Relaxed point defects in Pb3SnTe4 (P4/mmm)

Each is one defect in a periodic cell, named by the atoms that it adds and removes. Nearby atoms may have rearranged, and its site needn't be the most stable one. Unless it was free, the lattice is the bulk crystal's, which may come from another functional.

One Pb vacancy (Pb17Sn6Te24, charge -2), relaxed in r2SCAN+rVV10:
47
Lattice="-9.127 4.5635 0 -9.127 -9.127 0 4.5635 0 12.9044" pbc="T T T"
Pb -9.102 -4.605 0.029
Pb -9.129 -0.005 0.032
Pb -9.135 -9.085 0.074
Te -6.831 -6.851 0.065
Pb -4.576 -4.602 0.113
Pb -13.721 -4.534 0.054
Pb -11.502 -6.774 3.179
Pb -6.811 -2.362 3.226
Pb -2.283 -2.28 3.23
Pb -6.888 2.362 3.229
Te -9.08 -4.6 3.263
Te -4.593 -4.6 3.273
Te -13.732 -4.527 3.274
Pb -11.317 -2.355 3.271
Te -9.127 -0.002 3.261
Te -4.562 0.009 3.274
Te 0.031 0.049 3.279
Sn -4.575 -4.608 6.331
Sn -0.013 0.042 6.302
Te -11.383 -6.835 6.447
Te -6.84 -6.838 6.362
Sn -9.12 -4.6 6.356
Sn -13.74 -4.517 6.378
Te -11.401 -2.276 6.45
Te -2.266 -2.276 6.449
Sn -4.59 0.002 6.406
Te -6.828 -2.269 6.451
Sn -9.152 -0.014 6.456
Te -6.823 2.284 6.457
Pb -6.856 -6.825 9.5
Te -9.111 -4.563 9.65
Te -4.536 -4.562 9.649
Te -9.107 -0.008 9.644
Te -4.547 0.002 9.643
Pb -2.295 2.302 9.639
Te -13.686 -4.565 9.659
Pb -6.82 -2.301 9.679
Pb -2.27 -2.282 9.65
Te 0.014 0.005 9.656
Pb -6.852 2.297 9.673
Pb -11.392 -2.299 9.814
Te -6.843 -6.837 12.892
Te -6.831 -2.291 12.896
Te -2.273 -2.282 12.892
Pb 0.007 0.013 12.88
Te -6.838 2.275 12.897
Te -2.274 2.277 12.897

One Sn vacancy (Pb18Sn5Te24, charge -2), relaxed in r2SCAN+rVV10:
47
Lattice="-9.127 4.5635 0 -9.127 -9.127 0 4.5635 0 12.9044" pbc="T T T"
Pb -13.675 -4.587 0.015
Pb -4.581 -4.562 0.009
Pb 0.014 -0.023 0.12
Te -13.69 -4.576 3.228
Te -9.127 -4.563 3.237
Te -4.566 -4.566 3.243
Pb -6.845 -2.277 3.225
Pb -11.388 -6.886 3.273
Pb -6.85 -6.882 3.33
Pb -11.423 -2.298 3.261
Pb -2.287 -2.255 3.312
Te -9.134 -0.01 3.257
Te -4.564 0.004 3.283
Te 0.006 -0.004 3.273
Pb -6.876 2.298 3.292
Te -11.412 -6.761 6.435
Te -6.876 -6.802 6.441
Sn -9.077 -4.634 6.444
Sn -4.563 -4.564 6.448
Te -11.453 -2.288 6.444
Te -6.789 -2.269 6.443
Te -2.238 -2.327 6.447
Sn -4.657 0.026 6.4
Sn -13.605 -4.606 6.494
Sn -9.194 0.056 6.451
Te -6.822 2.205 6.45
Pb -6.847 -6.884 9.585
Te -13.687 -4.575 9.603
Te -9.12 -4.561 9.628
Te -4.56 -4.564 9.639
Pb -6.844 -2.281 9.632
Pb -2.283 -2.256 9.562
Te -9.123 -0.009 9.645
Te -0.003 0.001 9.618
Pb -2.262 2.246 9.607
Pb -6.878 2.308 9.623
Pb -11.423 -2.299 9.666
Te -4.563 0.004 9.66
Pb -0.019 0.014 12.772
Te -6.831 -6.841 12.889
Pb -4.556 -4.575 12.888
Te -11.407 -2.289 12.9
Te -6.847 -2.284 12.892
Te -2.283 -2.278 12.886
Pb -4.591 0.009 12.883
Te -6.855 2.272 12.899
Te -2.281 2.278 12.896

One Te vacancy (Pb18Sn6Te23, charge +2), relaxed in r2SCAN+rVV10:
47
Lattice="-9.127 4.5635 0 -9.127 -9.127 0 4.5635 0 12.9044" pbc="T T T"
Pb -13.688 -4.565 0.002
Te -6.852 -2.286 0.001
Pb -9.124 -0.001 0.002
Pb -4.576 -0.022 0.015
Pb -9.11 4.527 0.028
Te -6.833 -6.836 0.134
Pb -2.28 -2.274 3.145
Pb -11.427 -6.827 3.238
Pb -6.844 -6.844 3.195
Te -9.151 -4.554 3.234
Pb -11.414 -2.272 3.172
Pb -6.861 -2.273 3.21
Pb -6.846 2.286 3.192
Te -13.688 -4.557 3.261
Te -4.556 -4.537 3.297
Te -9.13 0.01 3.279
Te -4.571 0.015 3.251
Te -0.021 0.017 3.304
Te -11.518 -6.791 6.433
Sn -9.158 -4.461 6.439
Sn -4.473 -4.365 6.433
Te -2.282 -2.281 6.441
Sn -9.066 -0.012 6.447
Te -6.864 2.286 6.435
Sn -13.65 -4.667 6.468
Te -11.294 -2.336 6.458
Te -6.822 -2.285 6.453
Sn -0.084 -0.205 6.483
Sn -4.615 0.012 6.458
Te -13.662 -4.582 9.646
Te -9.126 -4.573 9.622
Te -4.543 -4.584 9.58
Te -9.117 -0.02 9.634
Te -4.556 -0.015 9.604
Te -0.007 -0.033 9.589
Pb -6.845 -6.861 9.691
Pb -11.391 -2.309 9.66
Pb -6.842 -2.289 9.705
Pb -6.828 2.261 9.687
Pb -2.274 2.266 9.723
Pb -2.286 -2.304 9.75
Te -6.854 -6.855 12.748
Pb -4.575 -4.528 12.883
Pb 0.017 -4.541 12.896
Te -6.846 -2.272 12.895
Te -6.836 2.288 12.885
Te -2.279 2.274 12.89

One Te vacancy (Pb18Sn6Te23, charge -2), relaxed in r2SCAN+rVV10:
47
Lattice="-9.127 4.5635 0 -9.127 -9.127 0 4.5635 0 12.9044" pbc="T T T"
Pb -9.155 -9.075 0.007
Pb -9.105 -4.641 0.001
Te -15.952 -2.296 0.015
Pb -13.686 -0.047 0.093
Pb -11.486 -6.776 3.082
Te -9.076 -4.583 3.224
Te -13.701 -4.54 3.222
Pb -6.789 -2.351 3.203
Pb -11.296 -2.339 3.228
Pb -2.259 -2.267 3.196
Te -9.112 0.005 3.228
Te -4.56 0.005 3.225
Pb -6.868 2.371 3.193
Te -4.553 -4.582 3.264
Te 0.032 0.041 3.26
Pb -6.896 -6.887 5.527
Sn -13.744 -4.359 6.318
Sn -0.092 0.07 6.329
Sn -9.088 -4.777 6.36
Sn -4.59 -4.791 6.371
Te -11.404 -2.256 6.41
Te -6.845 -2.287 6.415
Te -2.275 -2.29 6.422
Sn -9.071 0.001 6.43
Sn -4.649 -0.023 6.369
Te -2.308 2.237 6.411
Te -6.865 2.257 6.418
Pb -6.818 -6.795 8.844
Te -9.09 -4.61 9.612
Te -4.574 -4.599 9.582
Te -13.735 -4.498 9.632
Pb -6.813 -2.3 9.63
Pb -2.239 -2.253 9.607
Te -9.108 0.013 9.624
Te -4.564 -0.003 9.62
Te 0.016 0.068 9.602
Pb -6.836 2.324 9.624
Pb -2.353 2.34 9.575
Pb -11.332 -2.303 9.771
Te -6.87 -6.841 12.79
Pb -0.001 0.022 12.844
Pb -9.118 -4.565 12.886
Te -6.838 -2.292 12.858
Te -2.291 -2.294 12.854
Pb -4.557 -0.009 12.898
Te -6.843 2.279 12.863
Te -2.291 2.283 12.865

One Te vacancy (Pb18Sn6Te23, charge -4), relaxed in r2SCAN+rVV10:
47
Lattice="-9.127 4.5635 0 -9.127 -9.127 0 4.5635 0 12.9044" pbc="T T T"
Pb -9.167 -9.084 0.039
Pb -13.711 -4.556 0.024
Pb -9.103 -4.613 0.006
Pb -4.592 -4.603 0.099
Pb -11.493 -6.785 3.084
Te -13.736 -4.568 3.201
Te -9.101 -4.587 3.201
Te -4.605 -4.62 3.192
Pb -6.821 -2.383 3.201
Pb -2.319 -2.316 3.222
Te -9.144 -0.023 3.205
Te -4.564 -0.006 3.229
Te -0.01 -0.011 3.183
Pb -6.905 2.359 3.191
Pb -11.347 -2.374 3.258
Pb -6.809 -6.818 5.874
Sn -4.454 0.066 6.331
Sn 0.146 0.244 6.253
Te -11.369 -6.854 6.381
Sn -8.911 -4.664 6.396
Sn -4.594 -4.725 6.362
Sn -13.848 -4.396 6.419
Te -11.405 -2.279 6.402
Te -6.848 -2.252 6.409
Te -2.253 -2.277 6.407
Sn -9.185 -0.009 6.412
Te -6.8 2.244 6.413
Pb -6.869 -6.843 9.019
Pb -2.293 -2.291 9.536
Pb -2.322 2.333 9.518
Te -13.727 -4.572 9.613
Te -9.1 -4.559 9.614
Te -4.549 -4.578 9.623
Pb -6.816 -2.306 9.6
Te -9.124 -0.026 9.592
Te -4.546 0.013 9.617
Te 0.004 0.014 9.609
Pb -6.911 2.297 9.59
Pb -11.399 -2.326 9.728
Te -6.844 -6.838 12.825
Te -6.832 -2.298 12.848
Pb 0.01 0.039 12.766
Te -2.274 2.275 12.84
Te -11.407 -2.313 12.888
Te -2.274 -2.285 12.851
Pb -4.573 -0.002 12.877
Te -6.856 2.259 12.855

One Te vacancy (Pb18Sn6Te23, charge +1, atomic moments summing to 0.4 μB), relaxed in r2SCAN+rVV10:
47
Lattice="-9.127 4.5635 0 -9.127 -9.127 0 4.5635 0 12.9044" pbc="T T T"
Pb -13.684 -4.567 0.003
Pb -4.554 -4.552 0.009
Te -11.405 -2.276 0
Pb -9.124 -0.002 0.002
Pb -9.121 4.548 0.028
Te -6.831 -6.842 0.172
Pb -11.428 -6.83 3.201
Te -9.151 -4.556 3.231
Pb -11.415 -2.268 3.204
Pb -6.857 -2.28 3.213
Pb -2.287 -2.273 3.189
Te -4.584 0.017 3.243
Pb -6.842 2.296 3.209
Pb -6.84 -6.841 3.34
Te -13.694 -4.55 3.263
Te -4.566 -4.55 3.277
Te -9.129 0.011 3.275
Te -0.029 0.022 3.282
Sn -9.118 -4.506 6.434
Sn -4.551 -4.503 6.438
Te -6.835 -2.306 6.45
Te -2.28 -2.28 6.443
Te -6.854 2.303 6.441
Te -2.419 2.319 6.417
Sn -13.691 -4.625 6.477
Te -11.268 -2.326 6.468
Sn 0.001 -0.061 6.475
Sn -9.088 -0.002 6.455
Sn -4.593 -0.001 6.452
Pb -6.85 -6.861 9.545
Te -9.123 -4.58 9.62
Te -4.537 -4.589 9.603
Te -9.106 -0.023 9.644
Te -4.559 -0.015 9.611
Te 0.001 -0.02 9.606
Te -13.665 -4.577 9.652
Pb -11.392 -2.303 9.692
Pb -6.844 -2.3 9.69
Pb -2.277 -2.302 9.706
Pb -6.831 2.271 9.683
Pb -2.274 2.263 9.69
Te -6.854 -6.852 12.706
Pb -4.565 -4.548 12.882
Te -2.286 -2.284 12.897
Pb 0 -0.01 12.901
Te -6.837 2.286 12.89
Te -2.286 2.278 12.884

One Te vacancy (Pb18Sn6Te23, charge -1, atomic moments summing to 0.6 μB), relaxed in r2SCAN+rVV10:
47
Lattice="-9.127 4.5635 0 -9.127 -9.127 0 4.5635 0 12.9044" pbc="T T T"
Te -15.957 -2.296 0.041
Pb -13.689 -0.044 0.079
Pb -11.483 -6.774 3.059
Te -13.703 -4.528 3.247
Pb -11.294 -2.344 3.229
Pb -6.801 -2.345 3.189
Pb -2.262 -2.262 3.187
Te -9.106 0.002 3.246
Te -4.565 0.009 3.235
Pb -6.873 2.362 3.179
Te -9.059 -4.614 3.25
Te -4.525 -4.583 3.282
Te 0.03 0.063 3.272
Pb -6.901 -6.862 5.426
Sn -13.712 -4.429 6.33
Sn -0.123 0.055 6.315
Sn -4.557 -4.762 6.366
Sn -9.116 -4.719 6.384
Te -11.361 -2.297 6.413
Te -6.857 -2.306 6.422
Te -2.29 -2.297 6.426
Sn -9.052 0.009 6.427
Sn -4.659 -0.032 6.361
Te -6.855 2.282 6.417
Te -2.358 2.294 6.415
Pb -6.818 -6.798 8.877
Te -9.095 -4.614 9.592
Te -4.568 -4.603 9.579
Te -13.736 -4.502 9.609
Pb -6.814 -2.29 9.649
Pb -2.233 -2.251 9.622
Te -9.109 0.004 9.618
Te -4.568 -0.001 9.606
Te 0.017 0.07 9.59
Pb -6.838 2.315 9.64
Pb -2.337 2.328 9.597
Pb -11.344 -2.298 9.8
Te -6.868 -6.846 12.774
Pb -0.005 0.021 12.828
Pb -4.593 -9.076 12.902
Pb -9.127 -4.565 12.885
Pb -4.543 -4.64 12.897
Te -6.841 -2.295 12.868
Te -2.291 -2.298 12.861
Pb -4.558 -0.007 12.892
Te -6.843 2.278 12.866
Te -2.288 2.282 12.865

One Te vacancy (Pb18Sn6Te23, charge -3, atomic moments summing to 0.5 μB), relaxed in r2SCAN+rVV10:
47
Lattice="-9.127 4.5635 0 -9.127 -9.127 0 4.5635 0 12.9044" pbc="T T T"
Pb -9.16 -9.08 0.021
Pb -13.697 -4.557 0.008
Pb -9.104 -4.617 0.004
Te -15.967 -2.304 0.001
Pb -4.578 -4.609 0.095
Pb -11.499 -6.779 3.083
Te -13.73 -4.556 3.227
Te -9.095 -4.592 3.213
Te -4.603 -4.618 3.23
Pb -11.332 -2.361 3.247
Pb -6.812 -2.372 3.194
Pb -2.304 -2.303 3.209
Te -9.136 -0.014 3.22
Te -4.567 -0.001 3.225
Te -0.004 0.005 3.222
Pb -6.899 2.358 3.188
Pb -6.818 -6.829 5.731
Sn -4.507 0.049 6.337
Sn 0.065 0.18 6.275
Sn -8.95 -4.665 6.373
Sn -4.549 -4.715 6.373
Sn -13.792 -4.419 6.371
Te -6.857 -2.284 6.412
Te -2.264 -2.284 6.412
Te -11.392 -2.249 6.405
Sn -9.141 -0.019 6.413
Te -2.277 2.247 6.39
Te -6.813 2.271 6.411
Pb -6.866 -6.827 8.954
Pb -2.347 2.327 9.541
Te -9.101 -4.588 9.617
Te -4.561 -4.591 9.606
Te -13.733 -4.544 9.63
Pb -6.822 -2.306 9.616
Pb -2.282 -2.281 9.559
Te -9.124 -0.014 9.607
Te -4.559 -0.001 9.617
Te 0.012 0.035 9.607
Pb -6.884 2.299 9.6
Pb -11.384 -2.319 9.748
Te -6.852 -6.838 12.809
Te -2.277 -2.29 12.848
Pb 0.011 0.037 12.796
Te -6.837 -2.293 12.858
Pb -4.563 -0.007 12.879
Te -6.85 2.266 12.86
Te -2.286 2.277 12.856

One interstitial Pb atom (Pb19Sn6Te24, charge +2), relaxed in r2SCAN+rVV10:
49
Lattice="-9.127 4.5635 0 -9.127 -9.127 0 4.5635 0 12.9044" pbc="T T T"
Pb -0.009 0 0.034
Pb -4.584 -0.032 0.137
Pb -6.806 -6.623 2.968
Te -13.663 -4.568 3.045
Pb -6.856 2.057 3.032
Pb -11.452 -2.318 3.145
Te -0.054 -0.006 3.092
Pb -11.406 -6.841 3.184
Te -9.148 -4.543 3.226
Te -4.557 -4.534 3.236
Pb -6.846 -2.297 3.223
Pb -2.213 -2.273 3.196
Te -9.155 -0.03 3.244
Te -4.546 -0.028 3.289
Pb -15.938 -4.499 5.291
Te -11.365 -6.867 6.432
Sn -4.577 -4.485 6.443
Sn -9.136 -4.433 6.418
Te -6.847 -2.261 6.424
Te -11.532 -2.23 6.414
Te -2.17 -2.287 6.468
Sn -9.107 -0.058 6.457
Sn -4.558 -0.112 6.508
Te -6.863 1.847 6.523
Te -6.835 -6.339 6.564
Sn -13.224 -4.56 6.752
Sn -0.364 -0.079 6.837
Te -9.13 -4.56 9.545
Te -13.688 -4.577 9.577
Te -4.534 -4.54 9.604
Te -9.132 -0.022 9.615
Te -4.548 -0.008 9.619
Pb -6.823 -6.784 9.71
Pb -11.38 -2.253 9.651
Pb -6.834 -2.304 9.677
Te 0.016 0.01 9.683
Pb -6.839 2.208 9.709
Pb -2.268 2.268 9.706
Pb -2.28 -2.331 9.764
Te -2.317 -6.825 12.813
Pb -9.136 -4.568 12.804
Te -2.306 2.271 12.844
Te -6.876 -6.836 12.892
Pb -4.615 -4.556 12.878
Pb 0.004 -4.539 12.878
Te -6.875 -2.271 12.852
Te -2.299 -2.28 12.899
Te 2.264 -2.285 12.89
Pb -4.589 -0.027 12.902

One interstitial Pb atom (Pb19Sn6Te24, charge +4), loosely relaxed in r2SCAN+rVV10:
49
Lattice="-9.127 4.5635 0 -9.127 -9.127 0 4.5635 0 12.9044" pbc="T T T"
Pb -4.508 -4.503 0.013
Te -6.835 -2.283 0.01
Pb -9.164 -0.066 0.039
Pb -18.16 -4.529 0.102
Pb -4.558 -0.046 0.16
Pb -6.876 -6.595 2.974
Pb -6.952 2.029 3.014
Pb -11.473 -6.834 3.086
Te -13.817 -4.622 3.135
Pb -11.565 -2.331 3.092
Pb -2.251 -2.248 3.11
Pb -6.906 -2.281 3.182
Te 0.064 0.085 3.193
Te -9.186 -4.507 3.25
Te -4.513 -4.457 3.276
Te -9.243 -0.074 3.273
Te -4.542 -0.005 3.297
Pb -15.912 -4.541 5.544
Te -11.305 -6.849 6.355
Te -6.834 -6.228 6.384
Sn -9.217 -4.473 6.421
Te -2.159 -2.395 6.449
Te -6.785 -2.279 6.436
Te -11.477 -2.191 6.409
Te -6.81 1.698 6.395
Sn -4.575 -4.458 6.467
Sn -9.096 -0.105 6.508
Sn -4.552 -0.195 6.56
Sn -13.125 -4.551 6.799
Sn -0.441 -0.098 6.852
Te -9.141 -4.551 9.533
Pb -6.84 -6.766 9.635
Te -13.674 -4.552 9.582
Te -4.529 -4.532 9.571
Te -9.114 -0.003 9.594
Te -4.543 -0.005 9.606
Te 0.001 0.03 9.649
Pb -6.856 -2.305 9.7
Pb -11.387 -2.234 9.703
Pb -6.83 2.223 9.66
Pb -2.278 2.274 9.732
Pb -2.277 -2.322 9.803
Te -6.842 -6.848 12.792
Te -2.243 -6.773 12.814
Te -6.877 -2.293 12.844
Te -2.289 2.235 12.818
Te -6.776 2.322 12.823
Pb -9.182 -4.611 12.851
Pb -4.618 -4.566 12.886

One interstitial Pb atom (Pb19Sn6Te24, charge -2), loosely relaxed in r2SCAN+rVV10:
49
Lattice="-9.127 4.5635 0 -9.127 -9.127 0 4.5635 0 12.9044" pbc="T T T"
Te -6.848 -2.31 0.001
Te -11.377 -6.888 0.077
Pb -4.548 -0.031 0.124
Pb -6.89 -6.827 3.018
Te -13.612 -4.657 3
Te -0.058 -0.096 3.05
Te -4.606 -4.607 3.159
Pb -11.452 -2.332 3.19
Pb -6.892 -2.33 3.241
Pb -2.262 -2.287 3.158
Te -9.134 -0.04 3.209
Pb -6.852 2.23 3.184
Pb -11.426 -6.936 3.268
Te -9.156 -4.602 3.295
Te -4.58 -0.076 3.326
Pb -6.612 -8.549 5.533
Sn -4.503 -4.288 6.225
Sn -9.382 -4.509 6.426
Te -2.119 -2.297 6.431
Te -11.632 -2.029 6.417
Sn -9.039 0.018 6.374
Te -6.7 1.906 6.384
Te -2.023 1.873 6.442
Te -7 -2.267 6.453
Sn -4.587 -0.192 6.462
Sn -13.087 -4.6 6.668
Te -6.873 -5.955 6.841
Sn -0.03 -0.246 6.866
Te -13.771 -4.515 9.553
Te -9.242 -4.525 9.585
Pb -6.894 -2.305 9.632
Pb -11.43 -2.211 9.609
Te -9.16 0.015 9.578
Pb -6.893 2.286 9.552
Te -4.552 -4.486 9.69
Pb -2.32 -2.269 9.66
Te -4.628 -0.007 9.651
Pb -2.333 2.286 9.654
Pb -6.89 -6.75 9.786
Te -0.026 0.047 9.865
Te -11.402 -2.337 12.745
Pb -9.121 -4.629 12.819
Pb -9.142 -0.043 12.79
Te -6.867 2.232 12.826
Pb -4.548 -4.6 12.878
Te -6.86 -2.322 12.867
Pb -4.588 -0.051 12.876
Te -2.288 2.211 12.87
Pb -4.578 4.51 12.886

One interstitial Pb atom (Pb19Sn6Te24, charge +3, atomic moments summing to 0.6 μB), relaxed in r2SCAN+rVV10:
49
Lattice="-9.127 4.5635 0 -9.127 -9.127 0 4.5635 0 12.9044" pbc="T T T"
Pb -4.52 -4.511 0.017
Pb -9.172 -0.059 0.028
Pb -18.193 -4.537 0.073
Pb -4.568 -0.043 0.142
Pb -6.848 -6.593 2.998
Pb -6.921 2.029 3.04
Pb -11.455 -6.84 3.129
Te -13.752 -4.598 3.083
Pb -11.534 -2.328 3.126
Te 0.025 0.054 3.149
Te -9.174 -4.516 3.222
Te -4.524 -4.48 3.242
Pb -6.886 -2.292 3.205
Pb -2.228 -2.25 3.161
Te -9.206 -0.06 3.245
Te -4.541 -0.017 3.278
Pb -15.916 -4.536 5.438
Te -11.319 -6.849 6.382
Sn -9.193 -4.465 6.425
Te -6.806 -2.273 6.426
Te -2.144 -2.339 6.449
Te -11.502 -2.218 6.413
Te -6.822 1.748 6.448
Te -6.838 -6.277 6.455
Sn -4.577 -4.465 6.465
Sn -4.569 -0.18 6.537
Sn -9.105 -0.084 6.503
Sn -13.179 -4.561 6.791
Sn -0.4 -0.081 6.841
Te -9.141 -4.55 9.538
Te -13.675 -4.557 9.591
Te -4.529 -4.532 9.58
Te -9.119 -0.01 9.597
Te -4.549 -0.01 9.601
Pb -6.838 -6.771 9.659
Pb -6.851 -2.309 9.694
Pb -11.392 -2.237 9.695
Te 0.009 0.027 9.658
Pb -6.834 2.224 9.68
Pb -2.286 2.264 9.722
Pb -2.285 -2.321 9.781
Te -6.85 -6.84 12.826
Te -2.264 -6.785 12.818
Pb -9.165 -4.599 12.837
Te -6.878 -2.288 12.846
Te -2.294 2.247 12.825
Te -6.801 2.311 12.846
Pb -4.619 -4.562 12.887
Te -2.28 -2.28 12.896

One interstitial Pb atom (Pb19Sn6Te24, charge +1, atomic moments summing to 0.5 μB), loosely relaxed in r2SCAN+rVV10:
49
Lattice="-9.127 4.5635 0 -9.127 -9.127 0 4.5635 0 12.9044" pbc="T T T"
Te -11.416 -6.828 0.001
Te -2.299 -2.299 0.008
Pb -4.575 -0.027 0.102
Pb -6.811 -6.688 3.01
Te -13.648 -4.57 3.029
Te -0.045 -0.006 3.066
Pb -6.865 2.113 3.08
Pb -11.409 -6.847 3.193
Te -9.132 -4.548 3.222
Te -4.56 -4.547 3.229
Pb -11.461 -2.319 3.157
Pb -6.854 -2.298 3.233
Pb -2.223 -2.266 3.201
Te -9.142 -0.024 3.238
Te -4.548 -0.022 3.279
Pb -15.944 -4.51 5.425
Sn -4.561 -4.459 6.419
Sn -9.142 -4.45 6.425
Te -6.847 -2.27 6.43
Te -11.544 -2.213 6.415
Sn -9.112 -0.076 6.423
Te -2.131 -2.301 6.471
Sn -4.563 -0.119 6.474
Te -2.245 2.251 6.461
Te -6.826 -6.301 6.577
Te -6.845 1.793 6.566
Sn -13.235 -4.561 6.707
Sn -0.373 -0.034 6.789
Te -13.702 -4.565 9.567
Te -9.141 -4.539 9.552
Te -4.531 -4.531 9.614
Pb -11.401 -2.256 9.627
Te -9.137 -0.024 9.623
Te -4.535 -0.003 9.626
Pb -6.847 -6.781 9.692
Pb -6.85 -2.295 9.657
Pb -2.285 -2.32 9.729
Te 0.019 0.014 9.682
Pb -6.841 2.221 9.698
Pb -2.28 2.283 9.694
Te -2.305 -6.84 12.827
Pb -9.125 -4.578 12.818
Pb -4.599 -4.556 12.875
Te -6.862 -2.281 12.855
Te -2.281 -2.269 12.899
Pb -9.127 0.009 12.868
Pb -4.602 -0.028 12.888
Pb 4.525 -0.012 12.903
Te -2.298 2.262 12.865

One interstitial Sn atom (Pb18Sn7Te24, charge +2), relaxed in r2SCAN+rVV10:
49
Lattice="-9.127 4.5635 0 -9.127 -9.127 0 4.5635 0 12.9044" pbc="T T T"
Pb -9.176 -0.049 0.006
Pb -0.027 -0.022 0.041
Pb -4.6 -0.044 0.132
Pb -6.828 -6.655 2.996
Te -13.7 -4.588 3.074
Pb -11.476 -2.335 3.146
Te -0.043 -0.022 3.112
Pb -6.868 2.053 3.054
Pb -11.43 -6.861 3.192
Te -9.161 -4.557 3.223
Te -4.565 -4.549 3.238
Pb -6.863 -2.312 3.221
Pb -2.229 -2.287 3.198
Te -9.168 -0.044 3.247
Te -4.558 -0.047 3.278
Sn -15.944 -4.509 5.31
Sn -9.156 -4.481 6.417
Sn -4.577 -4.519 6.442
Te -11.541 -2.275 6.408
Te -6.854 -2.288 6.422
Te -2.243 2.241 6.43
Te -6.827 -6.39 6.548
Te -2.169 -2.299 6.457
Sn -9.117 -0.083 6.466
Sn -4.583 -0.14 6.515
Te -6.882 1.859 6.492
Sn -13.275 -4.597 6.73
Sn -0.325 -0.093 6.804
Te -9.134 -4.587 9.55
Te -13.705 -4.606 9.569
Te -4.535 -4.557 9.592
Te -9.143 -0.049 9.611
Te -4.558 -0.037 9.617
Pb -6.829 -6.806 9.711
Pb -11.402 -2.286 9.651
Pb -6.852 -2.332 9.676
Te 0.024 -0.003 9.66
Pb -6.856 2.184 9.71
Pb -2.285 2.242 9.712
Pb -2.284 -2.344 9.755
Te -2.329 -6.847 12.817
Pb -9.162 -4.593 12.817
Te -6.889 -2.293 12.849
Te -2.318 2.25 12.846
Te -6.885 -6.847 12.888
Pb -4.631 -4.571 12.873
Pb -0.016 -4.562 12.884
Te -2.304 -2.292 12.89
Te 2.251 -2.303 12.887

One interstitial Sn atom (Pb18Sn7Te24, charge +4), loosely relaxed in r2SCAN+rVV10:
49
Lattice="-9.127 4.5635 0 -9.127 -9.127 0 4.5635 0 12.9044" pbc="T T T"
Te -6.831 -2.284 0.012
Pb -9.161 -0.076 0.001
Pb -18.143 -4.526 0.123
Pb -4.55 -0.048 0.143
Pb -6.861 -6.564 2.969
Pb -6.955 1.998 3.007
Pb -11.473 -6.826 3.13
Pb -11.565 -2.336 3.096
Pb -2.237 -2.248 3.128
Te -13.896 -4.634 3.2
Pb -6.898 -2.282 3.18
Te -9.188 -4.507 3.256
Te -4.502 -4.447 3.272
Te -9.263 -0.098 3.265
Te -4.545 -0.007 3.288
Te 0.111 0.104 3.271
Sn -15.899 -4.553 5.521
Te -11.329 -6.853 6.391
Te -6.831 -6.322 6.38
Sn -9.216 -4.489 6.396
Sn -4.575 -4.455 6.428
Te -6.798 -2.271 6.437
Te -11.485 -2.207 6.415
Te -6.837 1.774 6.385
Te -2.164 -2.371 6.452
Sn -4.549 -0.17 6.531
Sn -9.116 -0.095 6.463
Sn -13.193 -4.553 6.815
Sn -0.39 -0.094 6.819
Te -9.136 -4.559 9.558
Te -13.665 -4.545 9.611
Te -4.532 -4.535 9.568
Te -9.106 0.008 9.587
Te -4.548 -0.006 9.595
Te 0.012 0.027 9.64
Pb -6.833 -6.779 9.665
Pb -6.855 -2.301 9.692
Pb -11.38 -2.223 9.695
Pb -6.821 2.242 9.68
Pb -2.281 2.269 9.731
Pb -2.279 -2.318 9.791
Te -6.838 -6.852 12.826
Pb -9.18 -4.612 12.822
Pb -4.613 -4.564 12.846
Te -11.367 -2.213 12.814
Te -2.292 2.234 12.82
Te -6.771 2.325 12.843
Te -6.876 -2.299 12.86
Pb -9.06 0.062 12.871

One interstitial Sn atom (Pb18Sn7Te24, charge -2), loosely relaxed in r2SCAN+rVV10:
49
Lattice="-9.127 4.5635 0 -9.127 -9.127 0 4.5635 0 12.9044" pbc="T T T"
Te -11.368 -6.862 0.121
Pb -4.529 -0.012 0.124
Pb -6.896 -6.913 3.03
Te -13.649 -4.673 3.025
Te -0.079 -0.125 3.03
Te -4.632 -4.651 3.147
Pb -11.442 -2.366 3.201
Pb -6.869 -2.338 3.234
Pb -2.286 -2.327 3.182
Te -9.143 -0.06 3.199
Pb -6.855 2.24 3.206
Pb -11.411 -6.938 3.302
Te -9.129 -4.616 3.307
Te -4.578 -0.065 3.327
Sn -6.723 -8.338 5.597
Sn -4.436 -4.31 6.185
Sn -9.348 -4.508 6.428
Te -2.149 -2.29 6.394
Te -6.926 -2.234 6.439
Te -11.667 -2.136 6.389
Sn -9.051 0.008 6.36
Te -6.752 1.948 6.376
Te -1.942 1.944 6.444
Sn -4.593 -0.158 6.462
Sn -13.3 -4.659 6.558
Te -6.846 -5.904 6.944
Sn 0.026 -0.218 6.863
Te -13.783 -4.53 9.498
Te -9.22 -4.521 9.605
Pb -6.873 -2.314 9.631
Pb -2.296 -2.259 9.64
Pb -11.436 -2.244 9.594
Te -9.165 0.003 9.564
Te -4.617 0.002 9.648
Pb -6.901 2.276 9.577
Te -4.518 -4.465 9.705
Pb -2.326 2.296 9.654
Pb -6.861 -6.758 9.859
Te 0.006 0.076 9.876
Te -11.423 -2.361 12.691
Pb -9.119 -4.626 12.842
Pb -9.153 -0.071 12.783
Te -6.886 2.214 12.817
Pb -4.514 -4.591 12.882
Te -6.859 -2.324 12.858
Te -2.266 -2.294 12.888
Pb -4.584 -0.051 12.874
Te -2.294 2.215 12.867
Pb -4.591 4.5 12.866
